Relaxed structures from a DFT study of these cases:
- interstitial P in TiSi2 (Cmcm)
- off-center P on Ti's site in TiSi2 (Cmcm)
- P on Si's site in TiSi2 (Cmcm)

They can include metastable forms and reference structures, such as a clean host or a free molecule. Learned potentials proposed many of the starting structures, and made any amorphous part.

A periodic cell (PSi144Ti71), relaxed in r2SCAN:
216
Lattice="-10.5825 0 -10.6963 10.5825 0 -10.6963 10.5825 -13.5139 0" pbc="T T T"
Ti 7.057 -12.124 -18.719
Ti 10.583 -12.119 -18.719
Si 5.295 -10.136 -18.719
Si 8.82 -10.133 -18.719
Si 7.053 -7.552 -18.719
Si 3.517 -7.534 -18.719
Ti 5.297 -5.365 -18.719
P 1.764 -4.649 -18.719
Si 3.622 -3.278 -18.719
Si -1.77 -0.775 -18.719
Si 1.764 -0.787 -18.719
Si 3.463 -5.972 -16.963
Si 8.817 -12.719 -16.932
Si 12.346 -12.719 -16.936
Si 7.056 -10.142 -16.933
Si 10.583 -10.14 -16.935
Ti 5.304 -8.163 -16.937
Ti 8.82 -8.154 -16.936
Si 7.051 -5.979 -16.934
Si 5.3 -3.394 -16.915
Ti -0.01 -1.374 -16.922
Ti 3.538 -1.374 -16.922
Si 1.764 -3.307 -16.834
Ti 3.529 -12.121 -15.155
Ti 7.056 -12.121 -15.151
Ti 10.583 -12.119 -15.151
Ti 14.11 -12.119 -15.151
Si 5.293 -10.131 -15.153
Si 8.82 -10.133 -15.151
Si 7.056 -7.551 -15.15
Si -0.012 -7.527 -15.158
Si 3.539 -7.527 -15.158
Si 10.584 -7.549 -15.155
Ti 8.816 -5.364 -15.159
Si -5.29 -0.785 -15.155
Si 12.346 -10.129 -15.149
Ti -1.764 -5.372 -15.149
Ti 1.764 -5.356 -15.119
Ti 5.291 -5.372 -15.149
Si -3.531 -3.373 -15.15
Si -0.02 -3.379 -15.132
Si 3.547 -3.379 -15.132
Si 7.058 -3.373 -15.15
Si -1.768 -0.784 -15.148
Si 1.764 -0.778 -15.144
Si 5.296 -0.784 -15.148
Si 5.292 -12.721 -13.372
Si 8.818 -12.721 -13.368
Si 12.346 -12.717 -13.364
Si 15.875 -12.721 -13.368
Si 3.526 -10.139 -13.375
Si 7.055 -10.142 -13.37
Si 10.584 -10.139 -13.366
Si 14.109 -10.139 -13.366
Ti 5.293 -8.155 -13.368
Ti 8.817 -8.155 -13.373
Ti 1.764 -8.149 -13.374
Ti 12.346 -8.149 -13.367
Si -0.008 -5.974 -13.361
Si 3.535 -5.974 -13.361
Si 7.055 -5.968 -13.37
Si 10.575 -5.974 -13.38
Si -1.769 -3.382 -13.362
Si 1.764 -3.372 -13.366
Si 5.296 -3.382 -13.362
Si 8.814 -3.382 -13.379
Ti -3.528 -1.391 -13.37
Ti -0.005 -1.39 -13.362
Ti 3.532 -1.39 -13.362
Ti 7.055 -1.391 -13.37
Ti 0 -12.119 -11.59
Ti 3.527 -12.119 -11.59
Ti 7.054 -12.121 -11.589
Ti 10.581 -12.121 -11.586
Ti 14.111 -12.121 -11.586
Ti 17.638 -12.121 -11.589
Si 1.764 -10.129 -11.591
Si 5.29 -10.133 -11.59
Si 8.817 -10.131 -11.588
Si 12.346 -10.13 -11.581
Si 15.875 -10.131 -11.588
Si -3.527 -7.551 -11.591
Si 7.054 -7.551 -11.591
Si 0.001 -7.549 -11.586
Si 3.526 -7.549 -11.586
Si 10.571 -7.527 -11.583
Si 14.122 -7.527 -11.583
Ti -5.291 -5.372 -11.592
Ti -1.767 -5.364 -11.582
Ti 1.764 -5.361 -11.589
Ti 5.294 -5.364 -11.582
Ti 8.819 -5.372 -11.592
Ti 12.346 -5.356 -11.621
Si -3.524 -3.373 -11.591
Si -0.001 -3.373 -11.582
Si 3.528 -3.373 -11.582
Si 7.052 -3.373 -11.591
Si 10.563 -3.379 -11.609
Si -8.819 -0.778 -11.597
Si -5.287 -0.784 -11.593
Si -1.765 -0.785 -11.586
Si 1.764 -0.785 -11.584
Si 5.293 -0.785 -11.586
Si 8.814 -0.784 -11.593
Si 12.346 -3.307 -9.907
Si 1.764 -12.719 -9.805
Si 5.293 -12.719 -9.808
Si 8.818 -12.724 -9.804
Si 12.346 -12.722 -9.804
Si 15.875 -12.724 -9.804
Si 19.4 -12.719 -9.808
Si 0.001 -10.14 -9.806
Si 3.527 -10.14 -9.806
Si 7.054 -10.142 -9.807
Si 10.578 -10.142 -9.801
Si 14.115 -10.142 -9.801
Si 17.638 -10.142 -9.807
Ti -1.762 -8.154 -9.804
Ti 1.764 -8.152 -9.803
Ti 5.29 -8.154 -9.804
Ti 8.806 -8.163 -9.804
Ti 12.346 -8.166 -9.822
Ti 15.886 -8.163 -9.804
Si -3.532 -5.979 -9.807
Si -0.001 -5.97 -9.804
Si 3.528 -5.97 -9.804
Si 7.059 -5.979 -9.807
Si 10.647 -5.972 -9.778
Si 14.046 -5.972 -9.778
Si -5.283 -3.394 -9.826
Si -1.765 -3.384 -9.803
Si 1.764 -3.381 -9.803
Si 5.292 -3.384 -9.803
Si 8.81 -3.394 -9.826
Ti -7.045 -1.374 -9.819
Ti -3.527 -1.392 -9.808
Ti -0.001 -1.394 -9.803
Ti 3.529 -1.394 -9.803
Ti 7.054 -1.392 -9.808
Ti 10.572 -1.374 -9.819
Ti 3.527 -12.119 -8.022
Ti 7.053 -12.124 -8.022
Ti 10.581 -12.126 -8.022
Ti 14.111 -12.126 -8.022
Si 1.764 -10.131 -8.022
Si 5.29 -10.133 -8.022
Si 8.815 -10.136 -8.022
Si 12.346 -10.133 -8.022
Si 7.057 -7.552 -8.022
Si -0.001 -7.545 -8.022
Si 3.529 -7.545 -8.022
Si 10.593 -7.534 -8.022
Ti -1.77 -5.363 -8.022
Ti 1.764 -5.363 -8.022
Ti 5.297 -5.363 -8.022
Ti 8.813 -5.365 -8.022
Si -3.535 -3.372 -8.022
Si -0.002 -3.375 -8.022
Si 3.529 -3.375 -8.022
Si 7.062 -3.372 -8.022
Si 10.488 -3.278 -8.022
Si -5.285 -0.775 -8.022
Si -1.765 -0.788 -8.022
Si 1.764 -0.787 -8.022
Si 5.292 -0.788 -8.022
Si 10.647 -5.972 -6.267
Si 5.293 -12.719 -6.236
Si 8.818 -12.724 -6.24
Si 12.346 -12.722 -6.241
Si 15.875 -12.724 -6.24
Si 3.527 -10.14 -6.239
Si 7.054 -10.142 -6.237
Si 10.578 -10.142 -6.243
Si 14.115 -10.142 -6.243
Ti 1.764 -8.152 -6.242
Ti 5.29 -8.154 -6.24
Ti 8.806 -8.163 -6.241
Ti 12.346 -8.166 -6.223
Si -0.001 -5.97 -6.24
Si 3.528 -5.97 -6.24
Si 7.059 -5.979 -6.238
Si -1.765 -3.384 -6.242
Si 1.764 -3.381 -6.242
Si 5.292 -3.384 -6.242
Si 8.81 -3.394 -6.219
Ti -3.527 -1.392 -6.237
Ti -0.001 -1.394 -6.242
Ti 3.529 -1.394 -6.242
Ti 7.054 -1.392 -6.237
Ti 7.054 -12.121 -4.455
Ti 10.581 -12.121 -4.458
Si 5.29 -10.133 -4.455
Si 8.817 -10.131 -4.457
Si 12.346 -10.13 -4.464
Si 7.054 -7.551 -4.454
Si 3.526 -7.549 -4.459
Ti 1.764 -5.361 -4.455
Ti 5.294 -5.364 -4.463
Si -0.001 -3.373 -4.462
Si 3.528 -3.373 -4.462
Si -1.765 -0.785 -4.459
Si 1.764 -0.785 -4.46
Si 8.818 -12.721 -2.676
Si 12.346 -12.717 -2.68
Si 7.055 -10.142 -2.674
Si 10.584 -10.139 -2.679
Ti 5.293 -8.155 -2.677
Ti 8.817 -8.155 -2.671
Si 3.535 -5.974 -2.683
Si 7.055 -5.968 -2.674
Si 1.764 -3.372 -2.679
Si 5.296 -3.382 -2.682
Ti -0.005 -1.39 -2.682
Ti 3.532 -1.39 -2.682
Si 8.82 -10.133 -0.893
Si 3.547 -3.379 -0.913

A periodic cell (PSi144Ti71), relaxed in r2SCAN:
216
Lattice="-10.5825 0 -10.6963 10.5825 0 -10.6963 10.5825 -13.5139 0" pbc="T T T"
Ti 7.053 -12.114 -18.719
Ti 10.584 -12.113 -18.719
Si 8.816 -10.127 -18.719
Si 3.481 -7.467 -18.719
Si 7.044 -7.547 -18.719
Ti 5.266 -5.356 -18.719
Si 3.539 -3.395 -18.719
Si 1.765 -0.774 -18.719
Si -1.77 -0.744 -18.719
Si 3.424 -5.894 -16.966
Si 8.817 -12.707 -16.928
Si 12.349 -12.72 -16.932
Si 7.05 -10.134 -16.935
Si 10.582 -10.137 -16.936
Ti 5.289 -8.151 -16.944
Ti 8.817 -8.15 -16.938
Si 7.04 -5.97 -16.937
Si -1.785 -3.377 -16.894
Si 1.786 -3.404 -16.893
Si 5.295 -3.384 -16.931
Ti -0.002 -1.367 -16.906
Ti 3.523 -1.398 -16.936
Ti 3.529 -12.121 -15.155
Ti 7.053 -12.118 -15.152
Ti 10.583 -12.118 -15.151
Ti 14.113 -12.121 -15.154
Si 5.29 -10.126 -15.155
Si 8.818 -10.132 -15.155
Si 12.348 -10.131 -15.153
Si 10.584 -7.551 -15.16
Si 3.54 -7.499 -15.166
Si 7.048 -7.545 -15.156
Ti -1.748 -5.373 -15.163
Ti 8.815 -5.364 -15.158
Si 7.054 -3.375 -15.152
Si -5.289 -0.784 -15.156
Si 5.289 -0.793 -15.152
Si -0.007 -7.581 -15.12
Ti 1.773 -5.367 -15.091
Ti 5.288 -5.367 -15.148
Si -3.535 -3.375 -15.141
Si 0.007 -3.382 -15.147
Si 3.539 -3.372 -15.129
Si -1.769 -0.781 -15.147
Si 1.774 -0.79 -15.143
Si 5.292 -12.726 -13.37
Si 8.817 -12.721 -13.368
Si 12.349 -12.722 -13.368
Si 15.874 -12.726 -13.371
Si 3.529 -10.141 -13.372
Si 7.051 -10.142 -13.372
Si 10.583 -10.143 -13.373
Si 14.112 -10.141 -13.369
Ti 1.771 -8.154 -13.366
Ti 5.292 -8.152 -13.369
Ti 8.812 -8.158 -13.382
Ti 12.354 -8.154 -13.375
Si -0.008 -5.978 -13.359
Si 3.54 -5.972 -13.352
Si 7.057 -5.966 -13.37
Si 10.574 -5.978 -13.382
Si -1.761 -3.384 -13.368
Si 1.765 -3.371 -13.36
Si 5.293 -3.383 -13.368
Si 8.822 -3.384 -13.373
Ti -3.527 -1.394 -13.37
Ti -0.001 -1.39 -13.364
Ti 3.533 -1.388 -13.357
Ti 7.055 -1.394 -13.371
Ti 12.355 -5.367 -11.65
Ti 0.001 -12.118 -11.59
Ti 3.53 -12.121 -11.587
Ti 7.052 -12.123 -11.587
Ti 10.581 -12.126 -11.591
Ti 14.112 -12.121 -11.586
Ti 17.636 -12.118 -11.589
Si -1.765 -10.132 -11.585
Si 1.765 -10.131 -11.588
Si 5.291 -10.133 -11.588
Si 8.817 -10.137 -11.594
Si 12.347 -10.135 -11.588
Si 15.872 -10.126 -11.586
Si 0.001 -7.551 -11.58
Si 3.532 -7.55 -11.581
Si 10.576 -7.581 -11.62
Si -3.535 -7.545 -11.585
Si 7.055 -7.546 -11.589
Si 14.123 -7.499 -11.574
Ti -5.294 -5.367 -11.593
Ti -1.767 -5.364 -11.583
Ti 1.766 -5.361 -11.586
Ti 5.299 -5.362 -11.578
Ti 8.834 -5.373 -11.578
Si -3.528 -3.375 -11.588
Si -0.001 -3.373 -11.583
Si 3.53 -3.373 -11.58
Si 7.047 -3.375 -11.6
Si 10.59 -3.382 -11.594
Si -8.809 -0.79 -11.598
Si -5.294 -0.793 -11.589
Si -1.765 -0.789 -11.588
Si 1.763 -0.786 -11.584
Si 5.294 -0.784 -11.585
Si 8.813 -0.781 -11.593
Si 1.766 -12.72 -9.809
Si 5.29 -12.735 -9.804
Si 8.817 -12.729 -9.804
Si 12.346 -12.724 -9.804
Si 15.874 -12.72 -9.804
Si 19.399 -12.707 -9.812
Si 10.578 -10.156 -9.806
Si 0 -10.137 -9.805
Si 3.529 -10.141 -9.804
Si 7.053 -10.146 -9.807
Si 14.114 -10.14 -9.801
Si 17.632 -10.134 -9.806
Ti 1.765 -8.151 -9.802
Ti 5.295 -8.153 -9.803
Ti 8.811 -8.171 -9.809
Ti 12.345 -8.173 -9.835
Ti 15.872 -8.151 -9.797
Ti -1.766 -8.15 -9.803
Si 10.659 -6.074 -9.797
Si -3.543 -5.97 -9.804
Si -0.002 -5.968 -9.803
Si 3.531 -5.968 -9.803
Si 7.07 -5.971 -9.803
Si 14.006 -5.894 -9.775
Si -5.287 -3.384 -9.81
Si -1.766 -3.383 -9.804
Si 1.764 -3.381 -9.802
Si 5.292 -3.38 -9.802
Si 8.797 -3.377 -9.847
Si 12.369 -3.404 -9.848
Ti -7.059 -1.398 -9.805
Ti -3.526 -1.394 -9.808
Ti -0.001 -1.395 -9.803
Ti 3.529 -1.392 -9.803
Ti 7.054 -1.389 -9.807
Ti 10.581 -1.367 -9.834
Ti 3.528 -12.118 -8.022
Ti 7.05 -12.13 -8.022
Ti 10.581 -12.126 -8.022
Ti 14.111 -12.128 -8.022
Si 1.765 -10.131 -8.022
Si 5.293 -10.134 -8.022
Si 8.813 -10.147 -8.022
Si 12.347 -10.14 -8.022
Si 15.87 -10.129 -8.022
Si 10.585 -7.7 -8.022
Si -0.002 -7.545 -8.022
Si 3.532 -7.544 -8.022
Si 7.06 -7.544 -8.022
Ti -1.774 -5.362 -8.022
Ti 1.765 -5.363 -8.022
Ti 5.302 -5.36 -8.022
Ti 8.844 -5.34 -8.022
P 11.672 -4.899 -8.022
Si -3.535 -3.372 -8.022
Si -0.003 -3.376 -8.022
Si 3.528 -3.373 -8.022
Si 7.05 -3.365 -8.022
Si 10.376 -3.121 -8.022
Si -5.295 -0.807 -8.022
Si -1.765 -0.792 -8.022
Si 1.764 -0.788 -8.022
Si 5.293 -0.784 -8.022
Si 5.29 -12.735 -6.24
Si 8.817 -12.729 -6.24
Si 12.346 -12.724 -6.24
Si 15.874 -12.72 -6.241
Si 10.578 -10.156 -6.238
Si 3.529 -10.141 -6.24
Si 7.053 -10.146 -6.238
Si 14.114 -10.14 -6.244
Ti 1.765 -8.151 -6.242
Ti 5.295 -8.153 -6.241
Ti 8.811 -8.171 -6.236
Ti 12.345 -8.173 -6.209
Si 10.659 -6.074 -6.248
Si -0.002 -5.968 -6.242
Si 3.531 -5.968 -6.242
Si 7.07 -5.971 -6.242
Si -1.766 -3.383 -6.241
Si 1.764 -3.381 -6.242
Si 5.292 -3.38 -6.242
Ti -3.526 -1.394 -6.237
Ti -0.001 -1.395 -6.241
Ti 3.529 -1.392 -6.242
Ti 7.054 -1.389 -6.237
Ti 7.052 -12.123 -4.457
Ti 10.581 -12.126 -4.454
Si 5.291 -10.133 -4.456
Si 8.817 -10.137 -4.451
Si 12.347 -10.135 -4.457
Si 3.532 -7.55 -4.463
Si 7.055 -7.546 -4.455
Ti 1.766 -5.361 -4.459
Ti 5.299 -5.362 -4.466
Si -0.001 -3.373 -4.461
Si 3.53 -3.373 -4.464
Si -1.765 -0.789 -4.457
Si 1.763 -0.786 -4.46
Si 8.817 -12.721 -2.676
Si 12.349 -12.722 -2.676
Si 7.051 -10.142 -2.672
Si 10.583 -10.143 -2.672
Ti 5.292 -8.152 -2.676
Ti 8.812 -8.158 -2.663
Si 3.54 -5.972 -2.692
Si 7.057 -5.966 -2.674
Si 1.765 -3.371 -2.685
Si 5.293 -3.383 -2.677
Ti -0.001 -1.39 -2.68
Ti 3.533 -1.388 -2.688
Si 3.539 -3.372 -0.916

A periodic cell (PSi143Ti72), relaxed in r2SCAN:
216
Lattice="-10.5825 0 -10.6963 10.5825 0 -10.6963 10.5825 -13.5139 0" pbc="T T T"
Ti 7.057 -12.119 -18.719
Ti 10.592 -12.118 -18.719
Si 8.812 -10.125 -18.719
Si 3.528 -7.554 -18.719
Si 7.055 -7.545 -18.719
Ti 1.764 -5.387 -18.719
Ti 5.291 -5.364 -18.719
Si 3.526 -3.401 -18.719
Si -1.771 -0.795 -18.719
P 1.764 -0.664 -18.719
Ti 0.029 -1.396 -16.974
Ti 3.499 -1.396 -16.974
Si 8.82 -12.727 -16.941
Si 12.346 -12.652 -16.916
Si 7.053 -10.14 -16.934
Si 10.578 -10.132 -16.936
Ti 5.292 -8.154 -16.935
Ti 8.818 -8.15 -16.937
Si 3.529 -5.977 -16.936
Si 7.055 -5.968 -16.936
Si 1.764 -3.403 -16.942
Si 5.29 -3.383 -16.938
Ti 3.528 -12.121 -15.15
Ti 7.057 -12.121 -15.154
Ti 10.578 -12.116 -15.156
Ti 14.115 -12.116 -15.156
Si 1.764 -10.133 -15.151
Si 5.291 -10.132 -15.152
Si 8.817 -10.13 -15.153
Si 12.346 -10.129 -15.154
Si 0 -7.549 -15.152
Si 3.528 -7.549 -15.152
Si 7.055 -7.544 -15.153
Si 10.582 -7.542 -15.153
Ti -1.763 -5.361 -15.154
Ti 1.764 -5.363 -15.156
Ti 5.291 -5.361 -15.154
Ti 8.819 -5.361 -15.152
Si -3.528 -3.374 -15.153
Si 0.001 -3.373 -15.159
Si 3.526 -3.373 -15.159
Si 7.055 -3.374 -15.153
Si -5.292 -0.789 -15.151
Si -1.756 -0.789 -15.161
Si 1.764 -0.782 -15.169
Si 5.284 -0.789 -15.161
Si 5.292 -12.729 -13.368
Si 8.818 -12.729 -13.372
Si 12.346 -12.726 -13.375
Si 15.875 -12.729 -13.372
Si 3.528 -10.139 -13.37
Si 7.055 -10.141 -13.37
Si 10.582 -10.139 -13.371
Si 14.11 -10.139 -13.371
Ti 1.764 -8.152 -13.369
Ti 5.291 -8.152 -13.37
Ti 8.819 -8.152 -13.371
Ti 12.346 -8.152 -13.372
Si 0 -5.968 -13.372
Si 3.527 -5.968 -13.372
Si 7.055 -5.968 -13.37
Si 10.583 -5.968 -13.368
Si -1.763 -3.381 -13.372
Si 1.764 -3.382 -13.375
Si 5.291 -3.381 -13.372
Si 8.819 -3.381 -13.368
Ti -3.528 -1.394 -13.37
Ti 0.002 -1.394 -13.379
Ti 3.526 -1.394 -13.379
Ti 7.055 -1.394 -13.37
Ti -0.005 -12.116 -11.585
Ti 3.532 -12.116 -11.585
Ti 7.054 -12.121 -11.587
Ti 10.582 -12.121 -11.591
Ti 14.11 -12.121 -11.591
Ti 17.639 -12.121 -11.587
Si -1.766 -10.13 -11.588
Si 1.764 -10.129 -11.587
Si 5.293 -10.13 -11.588
Si 8.819 -10.132 -11.589
Si 12.346 -10.133 -11.589
Si 15.874 -10.132 -11.589
Si -3.528 -7.544 -11.588
Si 0 -7.542 -11.587
Si 3.528 -7.542 -11.587
Si 7.055 -7.544 -11.588
Si 10.582 -7.549 -11.589
Si 14.11 -7.549 -11.589
Ti -5.292 -5.361 -11.587
Ti -1.764 -5.361 -11.589
Ti 1.764 -5.36 -11.59
Ti 5.291 -5.361 -11.589
Ti 8.819 -5.361 -11.587
Ti 12.346 -5.363 -11.585
Si -7.056 -3.373 -11.582
Si -3.527 -3.374 -11.588
Si 0 -3.372 -11.59
Si 3.527 -3.372 -11.59
Si 7.055 -3.374 -11.588
Si 10.584 -3.373 -11.582
Si -8.819 -0.782 -11.571
Si -5.299 -0.789 -11.579
Si -1.763 -0.789 -11.59
Si 1.764 -0.788 -11.592
Si 5.29 -0.789 -11.59
Si 8.826 -0.789 -11.579
Si 1.764 -12.652 -9.825
Si 5.29 -12.727 -9.8
Si 8.818 -12.727 -9.806
Si 12.346 -12.726 -9.807
Si 15.875 -12.727 -9.806
Si 19.402 -12.727 -9.8
Si -0.004 -10.132 -9.804
Si 3.532 -10.132 -9.804
Si 7.057 -10.14 -9.806
Si 10.583 -10.143 -9.806
Si 14.11 -10.143 -9.806
Si 17.636 -10.14 -9.806
Ti -1.764 -8.15 -9.804
Ti 1.764 -8.151 -9.805
Ti 5.292 -8.15 -9.804
Ti 8.818 -8.154 -9.805
Ti 12.346 -8.156 -9.807
Ti 15.874 -8.154 -9.805
Si -3.528 -5.968 -9.805
Si 0 -5.964 -9.806
Si 3.527 -5.964 -9.806
Si 7.055 -5.968 -9.805
Si 10.581 -5.977 -9.805
Si 14.111 -5.977 -9.805
Si -5.293 -3.383 -9.803
Si -1.763 -3.383 -9.806
Si 1.764 -3.381 -9.806
Si 5.291 -3.383 -9.806
Si 8.82 -3.383 -9.803
Si 12.346 -3.403 -9.799
Ti -7.084 -1.396 -9.767
Ti -3.529 -1.397 -9.806
Ti 0 -1.395 -9.806
Ti 3.527 -1.395 -9.806
Ti 7.057 -1.397 -9.806
Ti 10.611 -1.396 -9.767
Ti 3.518 -12.118 -8.022
Ti 7.053 -12.119 -8.022
Ti 10.582 -12.121 -8.022
Ti 14.11 -12.121 -8.022
Si 1.764 -10.125 -8.022
Si 5.298 -10.125 -8.022
Si 8.82 -10.132 -8.022
Si 12.346 -10.134 -8.022
Si 15.873 -10.132 -8.022
Si 10.582 -7.554 -8.022
Si 0 -7.538 -8.022
Si 3.528 -7.538 -8.022
Si 7.055 -7.545 -8.022
Ti -1.764 -5.361 -8.022
Ti 1.764 -5.36 -8.022
Ti 5.291 -5.361 -8.022
Ti 8.819 -5.364 -8.022
Si -3.527 -3.375 -8.022
Si 0 -3.372 -8.022
Si 3.527 -3.372 -8.022
Si 7.054 -3.375 -8.022
Si 10.584 -3.401 -8.022
Si -5.284 -0.795 -8.022
Si -1.764 -0.788 -8.022
Si 1.764 -0.787 -8.022
Si 5.291 -0.788 -8.022
Si 5.29 -12.727 -6.244
Si 8.818 -12.727 -6.238
Si 12.346 -12.726 -6.238
Si 15.875 -12.727 -6.238
Si 3.532 -10.132 -6.24
Si 7.057 -10.14 -6.238
Si 10.583 -10.143 -6.239
Si 14.11 -10.143 -6.239
Ti 1.764 -8.151 -6.24
Ti 5.292 -8.15 -6.24
Ti 8.818 -8.154 -6.239
Ti 12.346 -8.156 -6.238
Si 0 -5.964 -6.239
Si 3.527 -5.964 -6.239
Si 7.055 -5.968 -6.239
Si 10.581 -5.977 -6.239
Si -1.763 -3.383 -6.239
Si 1.764 -3.381 -6.238
Si 5.291 -3.383 -6.239
Si 8.82 -3.383 -6.242
Ti -3.529 -1.397 -6.239
Ti 0 -1.395 -6.238
Ti 3.527 -1.395 -6.238
Ti 7.057 -1.397 -6.239
Ti 7.054 -12.121 -4.458
Ti 10.582 -12.121 -4.454
Si 5.293 -10.13 -4.457
Si 8.819 -10.132 -4.456
Si 3.528 -7.542 -4.457
Si 7.055 -7.544 -4.457
Ti 1.764 -5.36 -4.454
Ti 5.291 -5.361 -4.455
Si 0 -3.372 -4.454
Si 3.527 -3.372 -4.454
Si -1.763 -0.789 -4.455
Si 1.764 -0.788 -4.453
Si 8.818 -12.729 -2.672
Si 12.346 -12.726 -2.669
Si 7.055 -10.141 -2.674
Si 10.582 -10.139 -2.673
Ti 5.291 -8.152 -2.675
Ti 8.819 -8.152 -2.674
Si 3.527 -5.968 -2.672
Si 7.055 -5.968 -2.674
Si 1.764 -3.382 -2.67
Si 5.291 -3.381 -2.672
Ti 0.002 -1.394 -2.666
Ti 3.526 -1.394 -2.666
